Relaxed structures from a DFT study of C on Al's site next to a vacancy of O in Al2O3 (R-3c)

They can include metastable forms and reference structures, such as a clean host or a free molecule. Learned potentials proposed many of the starting structures, and made any amorphous part.

A periodic cell (Al75CO113, charge +1), relaxed in HSE06:
189
Lattice="4.7529 10.9763 -4.3267 7.1293 -9.6043 -4.3267 -11.8822 -1.372 -4.3267" pbc="T T T"
O -0.732 -1.483 -11.906
O 1.646 0.118 -11.908
O -0.938 1.375 -11.907
Al 0.001 -0.004 -11.055
Al 0.017 -2.736 -10.558
Al -2.383 1.367 -10.577
Al 2.372 1.351 -10.559
O 0.907 -4.158 -9.779
O 3.098 -2.869 -9.751
O 5.525 -1.251 -9.779
O 0.718 -1.249 -9.751
O 3.312 0 -9.751
O 0.694 1.294 -9.785
O -1.658 5.388 -9.762
O -1.656 -5.381 -9.736
O -3.846 -4.112 -9.732
O -1.646 -2.861 -9.726
O -4.034 -1.275 -9.723
O -1.472 -0.001 -9.733
O -4.042 1.246 -9.739
O 5.488 1.271 -9.73
O -1.663 2.866 -9.745
O 3.096 2.854 -9.728
O -3.838 4.117 -9.747
O 0.92 4.125 -9.738
Al -4.747 -5.486 -8.894
Al 0.002 -5.501 -8.908
Al -2.368 -1.377 -8.889
Al 7.144 -1.363 -8.912
Al -4.763 2.731 -8.893
Al -0.011 2.749 -8.907
Al 4.737 2.734 -8.89
Al -2.368 6.859 -8.876
Al 2.373 -1.37 -8.717
Al -4.757 -8.229 -8.399
Al -2.37 -4.123 -8.413
Al 2.364 -4.111 -8.44
Al -4.745 -0.01 -8.41
Al 0.006 0.01 -8.441
Al 4.751 -0.01 -8.438
Al 9.509 0.006 -8.413
Al -2.383 4.115 -8.412
Al 2.369 4.12 -8.416
Al -4.753 8.232 -8.376
O 1.605 -2.705 -7.675
O 3.921 -1.388 -7.678
O 1.61 -0.021 -7.689
O -0.919 -9.601 -7.58
O -3.105 -8.336 -7.58
O -0.729 -6.759 -7.575
O -5.498 -6.727 -7.587
O -3.293 -5.494 -7.573
O 1.447 -5.5 -7.575
O -5.427 -4.216 -7.551
O -0.73 -4.249 -7.568
O -3.071 -2.634 -7.556
O 6.444 -2.63 -7.579
O -5.67 -1.393 -7.566
O 8.597 -1.367 -7.574
O -3.092 -0.119 -7.568
O 6.412 -0.122 -7.57
O -5.485 1.464 -7.574
O -0.738 1.501 -7.58
O 8.771 1.488 -7.577
O -3.303 2.738 -7.58
O 6.19 2.721 -7.564
O 1.435 2.768 -7.574
O -5.476 3.991 -7.58
O -0.738 4.018 -7.577
O 4.008 3.977 -7.557
O 8.762 4.013 -7.573
O -7.864 5.596 -7.578
O -3.102 5.595 -7.581
O 1.65 5.605 -7.574
O -5.679 6.854 -7.58
O -0.913 6.857 -7.581
O -3.096 8.118 -7.58
O 3.996 -4.187 -7.527
O -0.881 -1.366 -7.537
O 4.002 1.446 -7.536
Al 4.789 -2.668 -6.864
Al 0.077 -2.777 -6.822
Al 2.296 1.337 -6.817
Al -7.137 -6.861 -6.732
Al -2.374 -6.87 -6.735
Al 2.365 -6.858 -6.737
Al -4.707 -2.726 -6.7
Al 9.513 -2.74 -6.734
Al -7.131 1.357 -6.733
Al -2.372 1.376 -6.738
Al 7.126 1.357 -6.733
Al 4.734 5.443 -6.698
Al -4.75 5.493 -6.727
Al -0.004 5.497 -6.737
Al -2.382 9.604 -6.728
Al 2.376 -9.602 -6.253
Al 0 -5.495 -6.265
Al 7.138 -1.372 -6.262
Al -4.752 2.742 -6.251
Al -0.012 2.757 -6.262
Al -4.737 -5.485 -6.24
Al 4.72 -5.452 -6.246
Al -7.12 -1.386 -6.215
Al -2.327 -1.365 -6.248
Al -9.512 2.749 -6.246
Al 4.73 2.698 -6.245
Al -2.393 6.873 -6.233
Al 2.376 6.855 -6.246
Al 7.109 6.862 -6.186
O 3.102 -8.106 -5.41
O 0.915 -6.856 -5.395
O 5.655 -6.831 -5.405
O -1.636 -5.593 -5.406
O 3.077 -5.562 -5.396
O 7.839 -5.582 -5.411
O -8.779 -4.009 -5.399
O -3.997 -3.996 -5.406
O 0.758 -3.965 -5.401
O 5.376 -3.931 -5.391
O -6.188 -2.749 -5.402
O -1.348 -2.704 -5.395
O -8.773 -1.489 -5.4
O -3.993 -1.481 -5.406
O 5.406 -1.52 -5.405
C 2.387 -1.392 -5.366
O -6.398 0.103 -5.419
O -1.612 0.117 -5.403
O 5.645 1.325 -5.402
O -8.589 1.361 -5.426
O -3.821 1.368 -5.41
O 0.927 1.383 -5.398
O 3.088 2.534 -5.391
O -6.404 2.616 -5.416
O -1.648 2.64 -5.401
O -4.02 4.217 -5.403
O 0.728 4.226 -5.408
O 5.463 4.197 -5.402
O -1.455 5.498 -5.398
O 3.291 5.467 -5.408
O 0.737 6.75 -5.416
O 5.466 6.734 -5.397
O 3.115 8.347 -5.426
O 0.936 9.613 -5.416
O 1.069 -1.34 -5.343
O 2.97 -0.196 -5.318
Al 4.754 -8.223 -4.568
Al -2.36 -4.114 -4.568
Al -9.507 0.005 -4.552
Al -4.743 -0.002 -4.568
Al -2.378 4.127 -4.567
Al 2.373 4.105 -4.569
Al 2.286 -4.213 -4.458
Al 4.778 -0.039 -4.523
Al -0.003 0.081 -4.516
Al 4.746 8.229 -4.548
Al 2.363 -6.903 -4.081
Al -4.742 -2.742 -4.07
Al -7.128 1.366 -4.088
Al -2.388 1.393 -4.085
Al 0.015 5.487 -4.097
Al 4.749 5.48 -4.067
Al -0.025 -2.793 -4.031
Al 4.858 -2.739 -3.994
Al 2.331 1.424 -4.03
O 3.8 -4.074 -3.297
O -3.075 -2.848 -3.258
O -5.471 -1.251 -3.253
O -0.687 -1.252 -3.276
O 4.006 1.217 -3.272
O 3.823 4.093 -3.254
O 1.633 -5.409 -3.214
O -0.917 -4.148 -3.233
O 1.634 -2.869 -3.227
O 4.033 -1.303 -3.22
O -3.284 0.01 -3.246
O 1.46 0.035 -3.194
O -5.476 1.26 -3.249
O -0.735 1.282 -3.232
O -3.112 2.879 -3.237
O 1.62 2.88 -3.229
O -0.938 4.148 -3.23
O 1.654 5.379 -3.247
Al -2.364 -1.362 -2.407
Al -0.032 2.774 -2.381
Al 2.376 -1.372 -2.348
Al 0.011 0.016 -1.888
O 0.921 -1.375 -1.077
O -1.643 -0.105 -1.091
O 0.718 1.504 -1.069

A periodic cell (Al75CO113, charge +1), relaxed in DD-r2SCAN (32.2% exact exchange):
189
Lattice="4.7188 10.8976 -4.2966 7.0782 -9.5354 -4.2966 -11.797 -1.3622 -4.2966" pbc="T T T"
O -0.728 -1.47 -11.822
O 1.632 0.118 -11.825
O -0.931 1.366 -11.824
Al 0 -0.003 -10.977
Al 0.016 -2.716 -10.485
Al 2.354 1.343 -10.486
Al -2.367 1.359 -10.504
O -1.645 -5.341 -9.667
O -3.821 -4.082 -9.663
O 0.9 -4.126 -9.709
O -1.635 -2.839 -9.657
O 3.075 -2.846 -9.682
O -4.006 -1.265 -9.654
O 0.713 -1.24 -9.682
O 5.484 -1.242 -9.709
O -1.463 0.001 -9.665
O 3.286 0 -9.682
O -4.014 1.24 -9.67
O 0.689 1.286 -9.715
O 5.447 1.263 -9.662
O -1.652 2.846 -9.677
O 3.073 2.834 -9.66
O -3.812 4.089 -9.679
O 0.912 4.096 -9.669
O -1.647 5.351 -9.693
Al 0.001 -5.46 -8.844
Al -4.714 -5.445 -8.83
Al -2.352 -1.365 -8.826
Al 7.091 -1.352 -8.848
Al -4.73 2.713 -8.83
Al -0.011 2.73 -8.843
Al 4.702 2.716 -8.826
Al -2.352 6.812 -8.813
Al 2.355 -1.36 -8.657
Al -2.353 -4.091 -8.353
Al 2.346 -4.081 -8.381
Al -4.712 -0.009 -8.351
Al 0.004 0.011 -8.382
Al 4.715 -0.008 -8.379
Al 9.44 0.007 -8.355
Al -2.366 4.087 -8.354
Al 2.35 4.09 -8.356
Al -4.724 -8.169 -8.341
Al -4.72 8.175 -8.317
O 1.592 -2.685 -7.619
O 3.892 -1.377 -7.622
O 1.597 -0.021 -7.632
O -0.913 -9.531 -7.526
O -3.084 -8.274 -7.526
O -5.459 -6.678 -7.534
O -0.725 -6.709 -7.521
O -3.27 -5.453 -7.519
O 1.437 -5.459 -7.521
O -5.389 -4.184 -7.497
O -0.725 -4.214 -7.514
O 3.967 -4.156 -7.475
O -3.051 -2.614 -7.502
O 6.397 -2.611 -7.525
O -5.631 -1.382 -7.514
O -0.877 -1.354 -7.486
O 8.535 -1.356 -7.52
O -3.072 -0.116 -7.514
O 6.364 -0.119 -7.517
O 3.974 1.437 -7.484
O -5.447 1.454 -7.521
O -0.735 1.49 -7.526
O 8.706 1.478 -7.523
O -3.28 2.719 -7.526
O 1.425 2.747 -7.519
O 6.146 2.703 -7.511
O -5.438 3.965 -7.527
O -0.733 3.99 -7.523
O 3.978 3.951 -7.504
O 8.698 3.986 -7.52
O -7.808 5.556 -7.524
O -3.081 5.556 -7.528
O 1.637 5.566 -7.52
O -5.638 6.806 -7.527
O -0.907 6.809 -7.528
O -3.075 8.062 -7.527
Al 0.076 -2.751 -6.769
Al 4.754 -2.649 -6.815
Al 2.282 1.324 -6.763
Al -7.086 -6.81 -6.684
Al -2.357 -6.82 -6.685
Al 2.347 -6.808 -6.689
Al -4.674 -2.705 -6.652
Al 9.444 -2.719 -6.685
Al -7.081 1.349 -6.685
Al 7.074 1.349 -6.684
Al -2.357 1.367 -6.69
Al -4.717 5.455 -6.679
Al -0.005 5.458 -6.688
Al -2.365 9.537 -6.68
Al 4.699 5.406 -6.65
Al 2.358 -9.532 -6.209
Al -0.001 -5.453 -6.222
Al -4.703 -5.444 -6.196
Al 4.686 -5.412 -6.202
Al -7.07 -1.374 -6.174
Al -2.313 -1.354 -6.205
Al 7.085 -1.36 -6.218
Al -9.444 2.731 -6.203
Al -4.719 2.723 -6.207
Al -0.012 2.738 -6.219
Al 4.695 2.681 -6.202
Al -2.376 6.825 -6.191
Al 2.358 6.807 -6.202
Al 7.057 6.814 -6.144
O 3.079 -8.048 -5.371
O 0.906 -6.805 -5.356
O 5.613 -6.781 -5.366
O -1.625 -5.551 -5.367
O 3.054 -5.521 -5.358
O 7.782 -5.54 -5.372
O -8.716 -3.979 -5.362
O -3.969 -3.967 -5.367
O 0.752 -3.936 -5.362
O 5.336 -3.902 -5.352
O -6.147 -2.728 -5.365
O -1.341 -2.682 -5.356
O -8.711 -1.476 -5.362
O -3.966 -1.469 -5.368
O 5.365 -1.507 -5.367
O -6.353 0.103 -5.38
O -1.603 0.117 -5.365
O 5.603 1.318 -5.364
O -8.529 1.353 -5.386
O -3.796 1.36 -5.372
O 0.918 1.374 -5.358
O 3.066 2.518 -5.352
O -6.359 2.6 -5.378
O -1.637 2.623 -5.362
O -3.991 4.188 -5.365
O 0.722 4.196 -5.369
O 5.423 4.168 -5.364
O 3.266 5.429 -5.369
O -1.446 5.46 -5.36
O 0.731 6.703 -5.377
O 5.426 6.688 -5.359
O 3.092 8.287 -5.386
O 0.927 9.545 -5.377
C 2.366 -1.379 -5.337
O 1.053 -1.329 -5.311
O 2.946 -0.184 -5.287
Al 4.719 -8.164 -4.535
Al -2.344 -4.083 -4.535
Al -9.44 0.006 -4.519
Al -4.711 -0.001 -4.534
Al 4.74 -0.035 -4.493
Al -0.006 0.08 -4.485
Al -2.361 4.099 -4.534
Al 2.355 4.076 -4.536
Al 4.711 8.172 -4.515
Al 2.267 -4.185 -4.424
Al 2.345 -6.853 -4.052
Al -7.078 1.358 -4.059
Al -2.372 1.384 -4.056
Al 0.014 5.449 -4.068
Al -0.025 -2.77 -4.004
Al -4.709 -2.722 -4.042
Al 4.824 -2.718 -3.965
Al 2.313 1.413 -4.003
Al 4.714 5.441 -4.038
O 3.772 -4.043 -3.275
O -0.684 -1.242 -3.252
O 1.62 -5.37 -3.19
O -0.91 -4.116 -3.21
O -3.055 -2.826 -3.234
O 1.622 -2.845 -3.206
O 4 -1.292 -3.2
O -5.434 -1.242 -3.23
O -3.261 0.011 -3.223
O 1.449 0.032 -3.174
O 3.975 1.211 -3.248
O -5.438 1.253 -3.226
O -0.731 1.274 -3.209
O -3.091 2.859 -3.213
O 1.608 2.859 -3.206
O -0.932 4.12 -3.206
O 3.796 4.065 -3.23
O 1.641 5.342 -3.223
Al -2.348 -1.351 -2.388
Al -0.032 2.754 -2.363
Al 2.357 -1.361 -2.329
Al 0.009 0.016 -1.876
O 0.913 -1.364 -1.068
O -1.632 -0.103 -1.082
O 0.712 1.493 -1.062

A periodic cell (Al75CO113, charge +1), relaxed in r2SCAN:
189
Lattice="4.7594 10.9914 -4.332 7.1392 -9.6175 -4.332 -11.8986 -1.3739 -4.332" pbc="T T T"
O -0.735 -1.483 -11.92
O 1.647 0.119 -11.922
O -0.939 1.378 -11.921
Al 0.001 -0.003 -11.069
Al 0.016 -2.739 -10.569
Al -2.388 1.37 -10.588
Al 2.375 1.354 -10.57
O 0.907 -4.162 -9.79
O 3.102 -2.87 -9.761
O 0.718 -1.251 -9.761
O 5.53 -1.252 -9.789
O 3.315 0.001 -9.761
O 0.694 1.297 -9.796
O -1.666 2.87 -9.756
O -3.845 4.124 -9.758
O -1.661 5.397 -9.772
O -1.658 -5.387 -9.747
O -3.853 -4.117 -9.742
O -1.649 -2.863 -9.737
O -4.041 -1.276 -9.734
O -1.476 0 -9.743
O -4.048 1.25 -9.749
O 5.494 1.274 -9.741
O 3.099 2.858 -9.739
O 0.92 4.131 -9.749
Al -4.754 -5.492 -8.904
Al 0.001 -5.507 -8.919
Al -2.373 -1.377 -8.901
Al 7.152 -1.363 -8.923
Al -4.771 2.736 -8.904
Al 4.743 2.74 -8.901
Al -0.012 2.753 -8.918
Al -2.372 6.87 -8.887
Al 2.375 -1.371 -8.727
Al -4.764 -8.239 -8.408
Al -2.373 -4.127 -8.42
Al 2.367 -4.116 -8.447
Al -4.752 -0.009 -8.418
Al 0.004 0.011 -8.448
Al 4.756 -0.008 -8.445
Al 9.521 0.007 -8.421
Al -2.387 4.122 -8.42
Al 2.37 4.126 -8.423
Al -4.76 8.245 -8.384
O 1.607 -2.707 -7.682
O 3.924 -1.388 -7.686
O 1.611 -0.021 -7.696
O -0.92 -9.614 -7.588
O -3.11 -8.345 -7.588
O -0.731 -6.767 -7.583
O -5.506 -6.736 -7.595
O -3.298 -5.5 -7.581
O 1.449 -5.506 -7.583
O -0.731 -4.252 -7.576
O -5.436 -4.221 -7.558
O -3.077 -2.637 -7.564
O 6.45 -2.633 -7.587
O -5.679 -1.394 -7.575
O 8.608 -1.368 -7.582
O -3.098 -0.118 -7.576
O 6.419 -0.12 -7.579
O -5.494 1.467 -7.582
O -0.741 1.503 -7.588
O 8.782 1.49 -7.585
O -3.308 2.743 -7.588
O 6.198 2.726 -7.573
O 1.437 2.771 -7.582
O -5.485 3.999 -7.589
O -0.74 4.025 -7.585
O 4.012 3.985 -7.566
O 8.773 4.02 -7.582
O -7.876 5.604 -7.586
O -3.108 5.604 -7.59
O 1.651 5.613 -7.582
O -5.687 6.865 -7.589
O -0.915 6.868 -7.59
O -3.101 8.131 -7.589
O 4 -4.191 -7.534
O -0.883 -1.366 -7.545
O 4.007 1.449 -7.543
Al 4.793 -2.67 -6.871
Al 0.077 -2.778 -6.828
Al 2.299 1.337 -6.822
Al -7.147 -6.87 -6.741
Al -2.378 -6.879 -6.743
Al 2.367 -6.866 -6.746
Al -4.715 -2.729 -6.709
Al 9.525 -2.743 -6.743
Al -7.142 1.36 -6.742
Al -2.377 1.379 -6.747
Al 7.135 1.36 -6.742
Al -4.758 5.502 -6.735
Al -0.005 5.505 -6.746
Al 4.74 5.452 -6.707
Al -2.386 9.619 -6.736
Al 2.378 -9.614 -6.258
Al -0.001 -5.501 -6.271
Al 4.726 -5.458 -6.251
Al -2.331 -1.366 -6.253
Al 7.146 -1.373 -6.268
Al -4.759 2.747 -6.256
Al 4.734 2.703 -6.251
Al -9.526 2.754 -6.251
Al -0.012 2.762 -6.268
Al 2.378 6.866 -6.251
Al -4.744 -5.492 -6.245
Al -7.131 -1.386 -6.221
Al -2.398 6.884 -6.239
Al 7.118 6.873 -6.192
O 3.105 -8.117 -5.415
O 0.914 -6.864 -5.401
O 5.661 -6.839 -5.411
O -1.639 -5.599 -5.411
O 3.081 -5.569 -5.402
O 7.849 -5.588 -5.416
O -8.792 -4.013 -5.406
O -4.004 -4.001 -5.411
O 0.758 -3.969 -5.406
O 5.384 -3.938 -5.396
O -6.199 -2.751 -5.408
O -1.353 -2.707 -5.399
O -8.786 -1.489 -5.407
O -4 -1.482 -5.412
O 5.413 -1.521 -5.411
C 2.39 -1.396 -5.384
O 1.063 -1.339 -5.358
O -6.407 0.104 -5.425
O -1.616 0.118 -5.409
O 5.652 1.329 -5.408
O -8.602 1.364 -5.431
O -3.828 1.372 -5.416
O 0.926 1.387 -5.404
O 3.092 2.542 -5.395
O -6.413 2.622 -5.422
O -1.651 2.645 -5.407
O -4.026 4.224 -5.409
O 0.728 4.233 -5.413
O 5.47 4.205 -5.408
O -1.459 5.507 -5.404
O 3.294 5.476 -5.414
O 5.473 6.746 -5.403
O 0.737 6.761 -5.421
O 3.118 8.359 -5.431
O 0.935 9.627 -5.422
O 2.976 -0.186 -5.33
Al 4.759 -8.234 -4.575
Al -2.366 -4.119 -4.574
Al -9.521 0.006 -4.558
Al -4.751 -0.001 -4.574
Al -2.381 4.134 -4.573
Al 2.375 4.113 -4.575
Al 4.751 8.242 -4.554
Al 2.289 -4.217 -4.464
Al 4.783 -0.037 -4.53
Al -0.005 0.083 -4.523
Al 2.365 -6.911 -4.083
Al -4.75 -2.745 -4.073
Al -7.139 1.37 -4.09
Al -2.393 1.396 -4.087
Al 0.013 5.497 -4.099
Al 4.754 5.489 -4.07
Al -0.027 -2.797 -4.034
Al 4.864 -2.743 -3.997
Al 2.333 1.428 -4.033
O 3.805 -4.079 -3.299
O -3.082 -2.851 -3.26
O -5.48 -1.252 -3.256
O -0.689 -1.253 -3.28
O 4.01 1.221 -3.275
O -5.485 1.264 -3.252
O 3.828 4.101 -3.257
O 1.634 -5.415 -3.218
O -0.919 -4.152 -3.235
O 1.635 -2.869 -3.232
O 4.036 -1.304 -3.226
O -3.29 0.011 -3.249
O 1.462 0.035 -3.2
O -0.737 1.285 -3.235
O -3.118 2.884 -3.24
O 1.622 2.885 -3.232
O -0.94 4.155 -3.233
O 1.655 5.388 -3.25
Al -2.369 -1.363 -2.41
Al 2.378 -1.373 -2.353
Al -0.033 2.778 -2.384
Al 0.01 0.017 -1.889
O 0.921 -1.376 -1.078
O -1.646 -0.104 -1.092
O 0.718 1.506 -1.07
